Relaxed structures from a DFT study of these cases:
- an O vacancy with added H near the interface of amorphous HfO2 on amorphous In2O3
- an O vacancy near the interface of amorphous HfO2 on amorphous In2O3

They can include metastable forms and reference structures, such as a clean host or a free molecule. Learned potentials proposed many of the starting structures, and made any amorphous part.

A periodic cell (HHf40In52O158, charge +1), relaxed in HSE06:
251
Lattice="11 0 0 0 11 0 0 0 26.2338" pbc="T T T"
O 7.779 3.699 0.023
Hf 7.731 8.092 0.21
Hf 5.673 5.388 0.29
O 9.525 7.091 0.256
O 5.814 9.449 0.316
O 0.021 4.517 0.365
In 1.843 5.618 0.485
O 3.949 6.36 0.461
O 1.025 0.803 0.624
In 9.839 0.224 0.695
O 7.713 0.88 0.845
O 2.69 3.63 1.011
O 2.755 9.644 1.144
In 4.25 8.222 1.285
In 5.678 0.335 1.444
In 0.725 2.885 1.448
O 3.737 1.256 1.641
O 6.546 7.067 1.554
O 8.667 9.331 1.64
In 10.768 8.259 1.849
O 9.873 1.982 1.977
O 1.539 7.126 2.008
In 7.887 2.861 2.065
O 5.572 4.58 2.107
In 2.084 0.135 2.476
O 6.07 2.008 2.682
In 4.183 3.065 2.694
O 0.914 4.659 2.904
O 0.246 10.056 3.031
O 8.18 4.691 3.177
O 1.293 1.916 3.341
O 4.309 7.485 3.32
In 7.516 9.312 3.313
O 5.623 10.209 3.291
In 6.316 6.056 3.418
In 10.12 5.339 3.61
In 2.377 6.41 3.721
O 10.047 7.42 3.684
In 10.231 1.535 4.032
O 8.204 2.047 4.133
O 3.462 4.532 4.127
O 7.166 7.656 4.386
O 2.666 10.566 4.538
In 6.304 0.992 4.626
In 1.579 3.585 4.637
O 4.302 2.058 4.67
In 4.238 9.069 4.782
O 10.398 3.484 4.936
O 7.904 10.496 4.949
In 0.775 9.563 5.002
O 2.255 8.027 5.164
In 8.071 3.791 5.295
O 6.284 5.134 5.373
O 1.272 5.593 5.503
In 8.903 7.566 5.544
O 10.706 0.462 5.714
O 9.176 5.553 5.693
In 4.735 3.764 5.826
In 3.194 0.898 6.151
O 6.639 2.514 6.227
O 5.088 10.759 6.155
O 1.815 2.557 6.425
O 10.331 8.878 6.41
O 4.603 7.998 6.6
In 8.992 10.547 6.679
In 10.764 4.826 6.837
In 2.592 6.74 6.87
O 7.58 7.915 7.126
O 4.113 5.273 7.182
In 5.951 6.411 7.172
O 4.189 2.397 7.485
In 0.34 1.608 7.582
O 9.851 3.142 7.719
O 1.889 10.943 7.657
In 5.683 9.447 7.84
In 6.021 1.487 7.926
O 1.5 5.012 8.088
O 7.404 10.845 8.068
O 1.53 7.709 8.344
O 10.117 0.11 8.413
O 9.816 5.975 8.501
In 2.936 3.655 8.562
O 7.182 5.236 8.587
In 0.453 9.427 8.563
O 4.709 0.011 9.017
In 8.191 7.258 9.028
O 5.937 7.787 9.073
O 1.532 2.171 9.406
In 9.072 4.008 9.445
In 0.636 6.2 9.52
O 9.641 8.817 9.602
In 2.721 0.392 9.654
O 6.479 2.364 9.723
In 8.631 10.887 10.004
O 4.053 4.385 10.082
In 6.079 4.41 10.154
O 1.468 9.936 10.405
O 9.424 1.889 10.639
O 10.783 4.535 10.556
O 6.689 10.084 10.846
In 5.545 0.875 10.936
O 7.949 7.381 11.13
In 5.699 8.028 11.134
In 0.433 2.641 11.205
O 7.956 4.302 11.257
O 3.62 7.428 11.291
O 3.582 1.187 11.419
O 0.634 7.079 11.361
O 5.813 5.899 11.657
In 9.794 8.252 11.668
In 3.753 5.406 11.945
In 2.059 8.608 11.894
O 2.006 4.189 12.042
O 9.07 10.247 12.03
In 8.374 2.597 12.427
O 6.805 1.239 12.5
In 0.253 5.332 12.65
In 7.702 5.919 12.653
O 0.956 1.412 12.89
O 10.316 3.529 13.02
In 3.002 2.413 13.103
O 4.616 3.705 13.099
O 5.848 8.713 13.146
In 7.194 10.297 13.13
O 9.593 6.715 13.224
O 0.23 8.97 13.16
In 10.421 10.859 13.481
O 3.118 9.154 13.594
O 9.219 1.467 14.058
O 4.059 6.141 14.116
O 7.303 3.519 14.163
O 0.898 6.322 14.426
O 6.826 6.074 14.511
O 1.672 3.689 14.619
O 3.615 1.116 14.702
Hf 0.121 2.532 14.724
Hf 5.517 4.385 14.734
Hf 4.561 8.162 14.693
O 8.922 9.244 14.704
Hf 10.507 7.793 14.876
In 2.247 10.501 14.897
O 6.86 0.281 15.125
O 0.439 0.465 15.274
Hf 2.494 5.541 15.407
Hf 7.913 2.186 15.601
O 1.09 8.752 15.647
O 9.697 3.545 15.712
O 6.256 8.468 15.788
O 3.76 3.992 15.879
O 3.911 9.78 16.063
Hf 4.947 0.632 16.217
O 5.908 2.589 16.225
O 9.306 6.506 16.166
O 3.34 7.237 16.263
Hf 7.227 6.869 16.388
Hf 8.1 10.018 16.426
O 9.031 0.82 16.642
O 5.785 5.436 16.64
O 0.864 2.286 16.92
O 10.092 9.631 17.179
Hf 9.388 4.72 17.267
O 1.774 5.084 17.271
Hf 2.198 8.503 17.31
Hf 2.647 3.176 17.38
Hf 10.92 0.581 17.498
O 8.001 3.259 17.453
O 6.354 10.743 17.535
O 3.618 1.204 17.662
O 7.887 8.402 17.732
O 1.669 10.439 17.71
Hf 6.229 4.048 17.956
O 0.67 7.412 18.097
O 7.696 5.66 18.198
O 4.367 3.531 18.449
O 10.572 4.472 18.785
Hf 10.023 8.603 18.919
O 9.873 1.601 19.068
O 3.088 8.877 19.183
Hf 6.61 9.646 19.16
O 8.55 10.192 19.241
Hf 2.942 0.018 19.313
Hf 1.196 5.735 19.3
O 2.002 3.644 19.442
O 5.829 7.826 19.371
O 1.134 1.108 19.51
O 3.194 5.963 19.663
O 4.905 10.631 19.811
H 0.636 0.337 19.921
O 9.066 7.17 19.931
O 6.109 4.522 19.989
O 10.948 9.887 20.124
Hf 0.112 2.906 20.156
Hf 7.164 6.392 20.176
Hf 3.974 3.773 20.4
Hf 8.703 0.761 20.516
Hf 4.018 7.52 20.464
O 3.652 1.721 20.559
O 7.061 1.929 20.551
O 0.523 7.326 20.587
O 0.277 4.846 21.163
O 6.987 10.415 21.18
Hf 5.411 0.903 21.307
O 8.37 5.151 21.335
O 9.487 2.553 21.403
O 2.179 10.608 21.363
O 5.48 6.566 21.469
Hf 0.977 8.983 21.715
Hf 9.904 6.513 21.83
Hf 7.348 3.544 21.892
O 1.012 2.409 22.032
O 5.234 2.975 22.027
O 3.069 4.645 21.971
O 7.76 7.63 21.978
O 2.84 7.949 22.022
O 9.293 0.115 22.328
O 10.062 8.504 22.572
O 4.428 0.196 22.838
Hf 2.407 1.028 22.885
Hf 8.004 9.562 22.918
Hf 1.262 4.404 23.028
O 0.679 6.453 23.162
Hf 10.174 1.767 23.339
O 6.425 4.757 23.263
Hf 6.439 6.807 23.339
O 8.048 2.618 23.496
Hf 4.376 4.361 23.581
O 6.078 8.803 23.594
O 2.933 2.794 23.848
O 1.203 9.003 23.814
O 0.76 0.568 23.872
O 9.266 6.254 23.881
O 4.518 6.397 23.887
O 6.994 0.083 23.991
O 10.639 3.66 23.976
Hf 2.634 7.274 24.018
O 2.465 5.194 24.507
Hf 10.485 7.847 24.639
Hf 5.064 10.295 24.586
O 8.599 8.898 24.757
O 3.109 0.381 24.888
O 3.539 8.87 24.961
O 9.399 1.212 25.138
Hf 7.412 1.706 25.19
O 6.886 6.557 25.35
In 9.391 4.786 25.385
O 4.941 3.842 25.468
O 1.271 7.334 25.599
Hf 1.772 10.041 25.587
O 5.435 1.137 25.67
In 3.524 2.212 25.892
O 10.855 9.464 26.231

A periodic cell (HHf40In52O158, net moment 1 μB), relaxed in HSE06:
251
Lattice="11 0 0 0 11 0 0 0 26.2338" pbc="T T T"
O 10.873 9.499 0.03
Hf 7.717 8.12 0.243
O 9.52 7.166 0.298
O 5.789 9.462 0.294
O 10.998 4.545 0.407
Hf 5.561 5.519 0.359
O 3.863 6.466 0.534
In 9.836 0.238 0.641
O 1.048 0.855 0.58
In 1.789 5.683 0.586
O 7.741 0.846 0.748
O 2.718 3.675 1.004
O 2.74 9.71 1.109
In 5.734 0.35 1.406
In 0.763 2.905 1.429
In 4.234 8.317 1.388
O 3.788 1.287 1.618
O 6.505 7.135 1.633
O 8.641 9.324 1.704
O 9.904 1.965 1.923
In 10.72 8.323 1.913
In 7.946 2.86 2.047
O 5.575 4.621 2.13
O 1.494 7.225 2.077
In 2.107 0.166 2.459
O 6.121 2.029 2.635
In 4.205 3.084 2.709
O 1.007 4.745 2.906
O 8.303 4.732 2.964
O 0.218 10.157 3.074
O 1.356 1.958 3.301
O 5.644 10.226 3.26
In 6.593 5.911 3.439
O 4.188 7.606 3.368
In 7.473 9.224 3.368
In 10.164 5.329 3.626
In 2.354 6.465 3.791
O 10.066 7.434 3.759
In 10.284 1.47 3.951
O 8.25 2.047 4.122
O 3.492 4.528 4.174
O 7.204 7.572 4.467
O 2.662 10.586 4.52
In 6.342 0.984 4.578
O 4.363 2.036 4.658
In 1.585 3.619 4.662
O 10.445 3.436 4.802
In 4.204 9.081 4.86
In 0.783 9.595 5.038
O 7.89 10.471 4.958
O 2.226 8.057 5.294
O 6.425 5.017 5.412
In 8.307 3.578 5.575
O 1.286 5.595 5.571
In 8.973 7.511 5.644
O 10.699 0.472 5.697
O 9.228 5.484 5.67
In 4.797 3.748 5.816
In 3.203 0.896 6.137
O 6.687 2.396 6.242
O 5.074 10.711 6.172
O 1.821 2.547 6.426
O 10.354 8.903 6.46
O 4.628 7.945 6.63
In 8.99 10.548 6.673
In 10.769 4.944 7.003
In 2.615 6.741 6.989
In 6.017 6.361 7.143
O 4.178 5.236 7.217
O 7.595 7.862 7.172
O 9.641 3.122 7.448
In 0.334 1.585 7.535
O 4.207 2.374 7.463
O 1.887 10.918 7.622
In 5.99 1.381 7.887
In 5.709 9.354 7.878
O 1.564 5.019 8.139
O 7.397 10.771 8.071
O 10.069 6.434 8.302
O 10.123 0.107 8.393
In 2.964 3.622 8.554
O 7.273 5.151 8.604
O 1.664 7.693 8.55
In 0.388 9.297 8.588
O 4.704 10.969 9.009
In 8.273 7.174 9.072
O 5.947 7.676 9.098
O 1.508 2.173 9.367
In 8.706 3.509 9.356
In 2.667 0.36 9.606
O 6.611 2.38 9.613
In 0.683 6.071 9.7
O 9.574 8.864 9.68
O 10.448 4.369 10.007
In 8.621 10.801 9.993
O 4.05 4.218 10.167
In 6.037 4.478 10.175
O 1.388 9.971 10.427
O 9.316 1.811 10.622
O 6.683 10.004 10.825
In 5.593 0.804 10.867
In 0.36 2.897 11.096
O 7.933 7.305 11.161
In 5.679 8.001 11.154
O 3.623 1.133 11.33
O 7.823 4.255 11.308
O 3.576 7.434 11.264
O 0.466 7.162 11.432
O 1.671 4.746 11.536
O 5.738 5.9 11.714
In 9.696 8.271 11.796
In 2 8.599 11.859
In 3.657 5.422 11.951
O 9.046 10.283 12.048
In 8.279 2.582 12.427
O 6.75 1.169 12.493
O 0.974 1.609 12.73
In 7.67 5.875 12.718
O 10.234 3.689 12.869
In 0.23 5.515 12.939
In 3.058 2.214 13.03
O 4.425 3.71 13.111
O 5.818 8.688 13.169
In 7.201 10.244 13.209
O 0.2 9.058 13.28
In 10.484 10.995 13.334
O 9.503 6.791 13.377
O 3.104 9.096 13.543
O 9.278 1.574 14.003
O 7.187 3.457 14.163
O 1.583 3.969 14.235
O 3.981 6.1 14.161
O 3.648 1.018 14.603
Hf 0.127 2.674 14.59
O 6.739 5.994 14.56
O 8.732 9.301 14.649
O 0.782 6.46 14.724
Hf 4.508 8.113 14.708
Hf 5.399 4.324 14.793
In 2.246 10.438 14.836
O 6.893 0.352 15.139
O 0.514 0.562 15.12
Hf 10.437 8.035 15.107
Hf 2.43 5.524 15.514
Hf 7.939 2.207 15.607
O 9.678 3.627 15.656
O 1.19 8.85 15.722
O 6.173 8.408 15.815
O 3.597 3.881 15.93
O 3.869 9.768 16.066
Hf 4.937 0.625 16.187
O 5.898 2.605 16.255
O 9.225 6.522 16.263
O 3.322 7.215 16.319
Hf 7.151 6.827 16.429
Hf 8.078 10.067 16.464
O 9.145 0.816 16.568
O 0.907 2.466 16.586
O 5.707 5.355 16.687
O 10.018 9.321 16.867
Hf 9.39 4.732 17.293
Hf 0.094 0.8 17.383
O 1.746 5.073 17.368
Hf 2.243 8.531 17.392
O 8.027 3.235 17.462
O 6.258 10.716 17.469
O 3.67 1.167 17.626
Hf 2.57 3.153 17.642
O 7.815 8.37 17.755
O 1.503 10.431 17.872
Hf 6.234 3.988 17.992
O 0.647 7.491 18.144
O 7.638 5.613 18.24
O 4.398 3.439 18.562
O 10.614 4.443 18.785
Hf 9.878 8.597 18.785
O 8.499 10.37 18.815
O 1.506 1.689 18.928
O 10.061 1.589 18.995
Hf 6.584 9.678 19.119
O 3.165 9.07 19.195
Hf 2.942 0.173 19.343
Hf 1.197 5.818 19.374
O 5.836 7.85 19.39
O 2.134 3.899 19.641
O 3.124 6.309 19.569
O 9.039 7.18 19.906
O 4.978 10.72 19.912
O 6.136 4.451 20.08
Hf 0.247 2.901 20.153
Hf 7.134 6.387 20.223
O 10.48 9.834 20.25
Hf 9.011 0.576 20.431
Hf 4.098 3.645 20.534
Hf 4.021 7.69 20.509
O 7.235 1.762 20.62
O 0.495 7.384 20.665
O 3.661 1.683 20.792
H 0.378 0.66 20.871
O 7.203 10.213 21.06
O 0.278 4.89 21.188
O 1.867 10.769 21.205
O 8.42 5.121 21.294
O 9.58 2.493 21.355
Hf 5.653 0.75 21.544
O 5.467 6.653 21.505
Hf 0.836 9.052 21.744
Hf 7.455 3.466 21.835
Hf 9.894 6.508 21.846
O 1.132 2.501 22.029
O 3.208 4.697 21.988
O 7.799 7.56 22.021
O 2.776 8.082 22.048
O 5.385 2.825 22.14
O 9.319 0.1 22.401
O 10.008 8.493 22.65
O 4.254 10.919 22.735
Hf 2.503 1.082 22.839
Hf 8.041 9.537 22.891
Hf 1.324 4.447 23.018
O 6.447 4.778 23.19
O 0.676 6.461 23.188
Hf 10.244 1.764 23.283
Hf 6.454 6.8 23.384
O 6.777 0.3 23.522
O 8.215 2.754 23.521
Hf 4.439 4.396 23.635
O 6.147 8.831 23.639
O 0.844 0.593 23.833
O 3.034 2.81 23.843
O 1.135 9.023 23.839
O 9.264 6.239 23.928
O 10.768 3.631 24.003
O 4.542 6.439 23.969
Hf 2.603 7.305 24.02
O 2.504 5.218 24.503
Hf 5.022 10.297 24.549
Hf 10.463 7.852 24.704
O 8.568 8.978 24.807
O 3.159 0.447 24.885
O 3.495 8.926 24.924
O 9.382 1.104 25.026
Hf 7.456 1.743 25.111
In 9.427 4.687 25.319
O 6.876 6.557 25.414
O 4.996 3.901 25.531
Hf 1.76 10.13 25.543
O 5.504 1.118 25.601
O 1.255 7.324 25.609
In 3.579 2.252 25.901
O 7.886 3.549 26.19

A periodic cell (HHf40In52O158, charge -1), relaxed in HSE06:
251
Lattice="11 0 0 0 11 0 0 0 26.2338" pbc="T T T"
O 7.802 3.695 0.016
O 10.866 9.534 0.033
Hf 7.692 8.155 0.227
O 9.507 7.198 0.287
O 5.756 9.464 0.344
O 10.993 4.584 0.415
Hf 5.681 5.481 0.365
In 1.827 5.694 0.485
O 3.955 6.426 0.485
In 9.806 0.264 0.635
O 1.02 0.886 0.587
O 7.711 0.907 0.762
O 2.699 3.704 0.992
O 2.706 9.744 1.085
In 4.134 8.297 1.315
In 5.702 0.357 1.435
In 0.748 2.939 1.443
O 3.76 1.312 1.631
O 6.643 7.044 1.621
O 8.643 9.376 1.682
O 9.898 1.986 1.927
In 10.743 8.319 1.887
O 1.548 7.219 2.021
In 7.931 2.854 2.071
O 5.58 4.609 2.155
In 2.093 0.179 2.458
O 6.103 2.029 2.662
In 4.194 3.091 2.722
O 1.005 4.746 2.927
O 8.285 4.665 3.12
O 0.238 10.133 3.09
O 1.347 1.963 3.309
O 4.22 7.596 3.306
O 5.675 10.227 3.286
In 7.518 9.229 3.366
In 6.577 5.921 3.457
In 10.177 5.33 3.658
O 10.054 7.429 3.722
In 2.372 6.441 3.753
In 10.29 1.442 3.953
O 8.258 1.974 4.109
O 3.481 4.543 4.182
O 7.205 7.587 4.472
O 2.7 10.559 4.501
In 6.35 0.961 4.579
O 4.339 2.05 4.655
In 1.575 3.614 4.685
O 10.431 3.415 4.795
In 4.255 9.063 4.822
O 7.925 10.429 4.985
In 0.83 9.58 5.059
O 2.269 8.016 5.26
O 6.411 5.036 5.417
In 8.303 3.589 5.491
O 1.243 5.584 5.574
In 8.974 7.512 5.637
O 10.725 0.439 5.696
O 9.242 5.488 5.704
In 4.799 3.747 5.82
In 3.222 0.882 6.119
O 5.133 10.747 6.144
O 6.689 2.424 6.191
O 1.825 2.52 6.428
O 10.39 8.855 6.461
O 4.686 7.961 6.598
In 9.029 10.512 6.694
In 10.752 4.904 7.049
In 2.602 6.691 6.962
O 4.183 5.238 7.214
In 6.028 6.349 7.151
O 7.627 7.854 7.2
O 4.229 2.36 7.449
O 9.645 3.06 7.424
In 0.354 1.531 7.54
O 1.922 10.864 7.559
In 6.017 1.334 7.794
In 5.776 9.317 7.865
O 1.583 4.96 8.125
O 7.435 10.748 8.079
O 10.171 0.032 8.411
O 10.092 6.396 8.372
O 1.678 7.625 8.535
In 2.963 3.553 8.567
O 7.284 5.135 8.577
In 0.376 9.198 8.616
O 4.735 10.921 8.921
In 8.279 7.118 9.103
O 5.956 7.636 9.11
In 8.727 3.409 9.337
O 1.545 2.077 9.355
In 2.694 0.247 9.547
O 6.643 2.357 9.516
In 0.731 5.978 9.729
O 9.567 8.831 9.743
O 10.511 4.218 9.941
In 6.061 4.444 10.137
In 8.645 10.731 10.061
O 4.079 4.13 10.167
O 1.436 9.869 10.394
O 9.3 1.702 10.617
In 5.637 0.8 10.728
O 6.666 9.976 10.812
In 0.415 2.792 11.112
O 3.68 1.009 11.24
O 7.851 4.19 11.25
O 7.929 7.237 11.189
In 5.676 7.924 11.173
O 3.574 7.367 11.279
O 0.447 7.115 11.414
O 1.688 4.723 11.472
O 5.752 5.819 11.716
In 3.67 5.352 11.948
In 9.687 8.209 11.852
In 1.98 8.529 11.897
O 8.911 10.162 12.221
O 6.661 1.225 12.435
In 8.307 2.523 12.402
In 7.699 5.763 12.722
O 1.152 1.712 12.774
O 10.224 3.6 12.81
In 0.25 5.413 12.907
In 3.199 2.038 12.961
O 4.384 3.663 13.131
O 5.798 8.642 13.176
In 6.99 10.304 13.162
O 0.199 8.974 13.321
O 9.537 6.681 13.381
O 3.09 9.002 13.577
In 10.106 10.656 13.867
O 9.263 1.525 13.993
O 7.181 3.452 14.097
O 4.067 6.048 14.184
O 1.446 4.065 14.304
O 0.987 6.552 14.5
O 3.696 0.851 14.554
Hf 0.165 2.58 14.563
O 6.805 5.965 14.563
Hf 5.413 4.322 14.784
Hf 4.514 8.068 14.773
In 2.196 10.321 14.856
O 8.978 9.22 14.967
O 6.915 0.267 15.133
Hf 10.561 7.803 15.138
O 0.521 0.496 15.158
Hf 2.45 5.504 15.479
Hf 7.919 2.185 15.573
O 9.652 3.539 15.589
O 3.589 3.869 15.922
O 6.183 8.342 15.861
O 1.123 8.816 15.9
O 9.342 6.346 16.145
O 3.821 9.71 16.108
Hf 4.898 0.579 16.203
O 5.881 2.567 16.217
O 3.3 7.207 16.293
Hf 7.245 6.811 16.419
O 9.108 0.894 16.581
O 0.899 2.426 16.572
O 5.736 5.334 16.672
Hf 8.097 10.093 16.698
Hf 9.414 4.631 17.228
O 1.647 5.088 17.285
O 10.144 9.872 17.341
O 8.001 3.19 17.437
Hf 0.082 0.705 17.486
O 3.574 1.218 17.533
O 6.152 10.586 17.462
Hf 2.525 3.176 17.602
O 8.239 8.235 17.565
Hf 2.371 8.481 17.554
Hf 6.225 3.961 17.974
O 0.485 7.487 18.035
O 1.578 10.374 18.093
O 7.699 5.567 18.194
O 4.378 3.422 18.563
O 10.589 4.441 18.777
Hf 9.949 8.622 18.895
O 8.157 10.336 18.948
O 1.499 1.781 18.979
O 10.061 1.542 19.079
O 2.855 6.895 19.127
O 3.665 9.32 19.057
O 5.944 7.764 19.171
Hf 1.115 5.913 19.281
Hf 6.194 9.776 19.313
Hf 2.961 0.301 19.383
O 2.16 4.077 19.594
O 5.041 0.358 19.805
O 6.136 4.469 20.04
O 9.009 7.182 19.952
Hf 0.204 2.981 20.141
Hf 7.135 6.407 20.12
O 10.382 9.984 20.345
Hf 8.87 0.597 20.451
Hf 4.075 3.691 20.525
Hf 4.068 7.785 20.487
O 0.401 7.554 20.567
O 7.223 1.902 20.706
O 3.501 1.838 20.947
H 5.138 9.255 20.983
O 0.252 4.988 21.153
O 7.098 10.38 21.182
O 1.929 10.775 21.204
O 8.399 5.195 21.344
O 9.586 2.528 21.362
O 5.445 6.639 21.391
Hf 5.638 0.906 21.63
Hf 0.788 9.178 21.733
Hf 9.854 6.594 21.839
Hf 7.432 3.575 21.887
O 3.18 4.812 21.931
O 2.719 8.106 21.946
O 1.054 2.547 22.007
O 7.741 7.676 22.026
O 5.355 2.946 22.182
O 9.266 0.19 22.429
O 9.968 8.567 22.672
O 4.252 0.029 22.784
Hf 2.464 1.145 22.806
Hf 8.011 9.608 22.926
Hf 1.293 4.512 22.971
O 0.677 6.544 23.12
O 6.406 4.877 23.227
Hf 10.211 1.845 23.29
Hf 6.373 6.896 23.316
O 6.771 0.399 23.638
O 8.197 2.86 23.572
Hf 4.389 4.48 23.617
O 6.139 8.914 23.712
O 0.794 0.649 23.816
O 2.98 2.895 23.811
O 4.456 6.546 23.828
O 1.119 9.095 23.816
O 9.282 6.304 23.938
Hf 2.555 7.385 23.942
O 10.753 3.723 23.994
O 2.469 5.29 24.478
Hf 4.993 10.369 24.575
Hf 10.44 7.917 24.697
O 8.579 9.068 24.84
O 3.116 0.524 24.891
O 3.462 8.986 24.908
O 9.359 1.219 25.067
Hf 7.419 1.813 25.139
In 9.412 4.757 25.335
O 6.824 6.646 25.351
O 4.977 3.939 25.493
Hf 1.729 10.198 25.523
O 1.241 7.368 25.575
O 5.463 1.169 25.662
In 3.56 2.307 25.89

A periodic cell (Hf40In52O158), relaxed in r2SCAN:
250
Lattice="11 0 0 0 11 0 0 0 26.2338" pbc="T T T"
O 10.868 9.498 -0.001
Hf 7.71 8.135 0.197
Hf 5.626 5.444 0.308
O 9.516 7.162 0.272
O 5.817 9.47 0.278
O 10.95 4.574 0.403
In 1.808 5.663 0.492
O 3.917 6.402 0.503
O 1.028 0.835 0.583
In 9.807 0.231 0.657
O 7.695 0.897 0.762
O 2.681 3.668 0.991
O 2.76 9.666 1.122
In 4.277 8.264 1.341
In 5.687 0.344 1.405
In 0.715 2.907 1.412
O 3.74 1.272 1.603
O 6.51 7.151 1.603
O 8.652 9.374 1.635
O 9.861 1.994 1.929
In 10.731 8.306 1.857
In 7.875 2.866 2.041
O 1.51 7.189 2.024
O 5.575 4.585 2.098
In 2.085 0.144 2.456
O 6.064 2.004 2.669
In 4.173 3.065 2.688
O 0.94 4.701 2.892
O 0.193 10.134 3.045
O 8.163 4.687 3.161
O 5.594 10.175 3.242
O 1.303 1.933 3.302
In 7.482 9.236 3.298
In 6.315 6.023 3.448
O 4.29 7.455 3.354
In 10.106 5.349 3.579
In 2.357 6.411 3.724
O 9.985 7.453 3.684
In 10.237 1.47 3.971
O 8.204 1.998 4.104
O 3.476 4.518 4.135
O 7.093 7.637 4.456
O 2.656 10.557 4.506
In 6.3 0.945 4.608
In 1.569 3.579 4.63
O 4.3 2.011 4.656
In 4.233 9.042 4.811
O 10.389 3.457 4.873
O 7.892 10.439 4.936
In 0.766 9.57 5.016
O 2.236 8.03 5.19
In 8.12 3.719 5.331
O 6.31 5.072 5.398
O 1.268 5.59 5.498
In 8.878 7.561 5.575
O 10.692 0.454 5.707
O 9.175 5.542 5.656
In 4.742 3.71 5.83
In 3.186 0.861 6.146
O 5.077 10.683 6.137
O 6.648 2.442 6.231
O 1.813 2.542 6.416
O 10.33 8.86 6.443
O 4.576 7.925 6.631
In 8.969 10.538 6.678
In 10.756 4.838 6.834
In 2.598 6.714 6.896
O 4.106 5.203 7.199
In 5.949 6.344 7.201
O 7.555 7.906 7.159
O 4.181 2.335 7.49
In 0.313 1.595 7.559
O 9.771 3.121 7.618
O 1.866 10.892 7.618
In 5.686 9.371 7.867
In 6.015 1.438 7.951
O 1.494 4.983 8.079
O 7.387 10.794 8.079
O 10.101 0.092 8.41
O 9.821 5.998 8.449
O 1.545 7.677 8.39
In 0.415 9.377 8.55
In 2.933 3.621 8.569
O 7.196 5.153 8.595
O 4.692 10.942 9.011
In 8.185 7.218 9.066
O 5.926 7.683 9.101
O 1.499 2.139 9.366
In 9.01 3.951 9.4
In 0.628 6.149 9.547
In 2.69 0.349 9.625
O 9.616 8.79 9.629
O 6.471 2.304 9.759
In 8.614 10.839 10.02
O 4.051 4.366 10.086
In 6.068 4.368 10.2
O 1.419 9.911 10.401
O 10.709 4.499 10.489
O 9.382 1.857 10.593
O 6.674 9.995 10.841
In 5.523 0.78 10.96
In 0.391 2.641 11.172
O 7.95 7.302 11.173
In 5.713 7.976 11.184
O 7.933 4.268 11.255
O 3.616 7.391 11.272
O 3.551 1.162 11.378
O 0.617 7.03 11.398
O 5.806 5.855 11.725
In 9.779 8.208 11.717
O 1.972 4.189 11.894
In 2.045 8.571 11.88
In 3.737 5.381 11.976
O 9.056 10.217 12.048
In 8.334 2.552 12.4
O 6.788 1.159 12.519
In 0.29 5.311 12.739
In 7.713 5.828 12.737
O 0.933 1.415 12.852
O 10.256 3.544 12.963
In 2.958 2.396 13.058
O 4.585 3.667 13.122
O 5.864 8.653 13.208
O 0.239 8.953 13.19
In 7.219 10.236 13.232
O 9.586 6.707 13.301
In 10.395 10.836 13.517
O 3.138 9.078 13.568
O 9.226 1.492 14.043
O 7.268 3.533 14.12
O 4.041 6.063 14.174
O 1.615 3.793 14.417
O 0.897 6.353 14.507
O 3.637 1.061 14.596
O 6.806 6.043 14.586
Hf 0.113 2.558 14.682
Hf 4.536 8.092 14.74
Hf 5.454 4.338 14.791
O 8.915 9.303 14.755
In 2.248 10.464 14.812
Hf 10.516 7.811 14.952
O 6.913 0.322 15.153
O 0.479 0.476 15.239
Hf 2.462 5.463 15.502
Hf 7.931 2.23 15.589
O 9.676 3.617 15.665
O 1.117 8.78 15.682
O 6.175 8.415 15.873
O 3.651 3.874 15.961
O 3.858 9.762 16.059
Hf 4.929 0.641 16.16
O 5.913 2.624 16.212
O 9.318 6.524 16.221
O 3.324 7.193 16.305
Hf 7.206 6.863 16.44
Hf 8.157 10.133 16.541
O 9.111 0.925 16.627
O 0.865 2.407 16.685
O 5.732 5.412 16.703
O 10.156 9.713 17.164
Hf 9.409 4.724 17.285
O 1.721 5.064 17.345
Hf 2.252 8.534 17.343
Hf 0.057 0.681 17.474
O 8.017 3.26 17.474
O 6.248 10.711 17.467
O 3.689 1.196 17.622
Hf 2.564 3.099 17.626
O 7.971 8.393 17.727
O 1.645 10.441 17.814
Hf 6.234 4.026 17.99
O 0.659 7.49 18.121
O 7.685 5.648 18.238
O 4.402 3.457 18.552
O 10.604 4.452 18.802
Hf 9.971 8.632 18.857
O 8.405 10.425 18.897
O 1.49 1.623 19.017
O 10.056 1.563 19.087
Hf 6.546 9.692 19.125
O 3.178 9.01 19.177
Hf 1.21 5.816 19.343
O 5.86 7.827 19.335
Hf 2.934 0.145 19.351
O 2.117 3.875 19.611
O 3.159 6.218 19.586
O 9.053 7.199 19.934
O 4.956 10.732 19.906
Hf 0.234 2.916 20.136
O 6.147 4.476 20.075
Hf 7.159 6.404 20.201
O 10.524 9.93 20.268
Hf 8.909 0.621 20.464
Hf 4.086 3.683 20.508
Hf 4.028 7.654 20.479
O 7.191 1.812 20.626
O 0.503 7.433 20.617
O 3.682 1.714 20.784
O 7.128 10.245 21.107
O 0.294 4.915 21.182
O 1.963 10.732 21.218
O 8.43 5.139 21.31
O 9.57 2.506 21.382
Hf 5.599 0.791 21.531
O 5.486 6.653 21.49
Hf 0.866 9.092 21.724
Hf 9.908 6.532 21.828
Hf 7.45 3.499 21.852
O 1.085 2.459 21.999
O 3.183 4.715 21.984
O 7.795 7.603 22.01
O 2.801 8.055 22.026
O 5.366 2.873 22.16
O 9.307 0.125 22.406
O 10.02 8.525 22.635
O 4.264 10.934 22.748
Hf 2.461 1.055 22.817
Hf 8.037 9.554 22.89
Hf 1.316 4.442 23.007
O 6.46 4.789 23.216
O 0.677 6.472 23.184
Hf 10.226 1.784 23.307
Hf 6.461 6.813 23.358
O 6.79 0.328 23.575
O 8.205 2.804 23.556
Hf 4.439 4.384 23.605
O 6.154 8.836 23.667
O 0.806 0.591 23.831
O 2.989 2.812 23.814
O 1.173 9.039 23.809
O 9.248 6.274 23.898
O 4.542 6.43 23.938
O 10.762 3.652 24.01
Hf 2.625 7.307 23.986
O 2.484 5.221 24.516
Hf 5.024 10.309 24.55
Hf 10.473 7.869 24.67
O 8.589 9.012 24.799
O 3.126 0.42 24.874
O 3.526 8.898 24.935
O 9.353 1.144 25.059
Hf 7.412 1.758 25.11
In 9.374 4.721 25.302
O 6.902 6.554 25.388
O 4.966 3.863 25.501
O 5.459 1.129 25.61
O 1.276 7.376 25.594
Hf 1.77 10.08 25.553
In 3.517 2.239 25.873
O 7.777 3.645 26.216
